Relaxed structures from a DFT study of the gas-phase reaction MoO2Br2 + Si(OH)2(OSiH3)2 → MoO(OSi(OH)(OSiH3)2)(OH)Br2; second reactant: a molecular model of a geminal silanol, surface modeled: silica

They can include metastable forms and fragments. Learned potentials proposed many of the starting structures.

A free molecule (2 Br, 8 H, 1 Mo, 6 O and 3 Si atoms, singlet), relaxed in ωB97X-D3(BJ):
20
pbc="F F F"
Mo -1.044 -1.895 -0.469
Br -1.952 -1.456 1.751
Br -0.431 -1.09 -2.807
O -2.726 -1.98 -1.232
H -3.155 -1.328 -1.799
O -0.611 -3.472 -0.427
O 0.508 -1.027 -0.033
Si 1.437 0.328 -0.278
O 2.525 0.072 -1.444
H 2.167 -0.206 -2.295
O 2.223 0.616 1.093
Si 1.809 0.643 2.69
H 2.808 1.47 3.405
H 1.806 -0.738 3.229
H 0.455 1.237 2.838
O 0.414 1.54 -0.614
Si -1.182 1.781 -0.861
H -1.666 2.827 0.068
H -1.928 0.526 -0.548
H -1.456 2.153 -2.265

The reactants' complex (2 Br, 8 H, 1 Mo, 6 O and 3 Si atoms, singlet), relaxed in ωB97X-D3(BJ):
20
pbc="F F F"
Mo -0.389 0.973 -3.055
Br -1.996 -0.712 -3.771
Br 1.984 0.587 -2.863
O -0.4 1.893 -4.43
O -0.973 1.999 -1.879
O -1.771 0.765 0.68
H -1.923 1.565 0.163
Si -0.401 -0.045 0.363
O -0.367 -0.614 -1.208
H -0.931 -1.374 -1.398
O 0.903 0.881 0.504
Si 2.528 0.731 0.743
H 3.205 1.866 0.079
H 3.01 -0.559 0.191
H 2.793 0.77 2.203
O -0.378 -1.337 1.331
Si -1.077 -1.749 2.772
H -0.366 -2.947 3.277
H -2.51 -2.063 2.56
H -0.939 -0.631 3.736
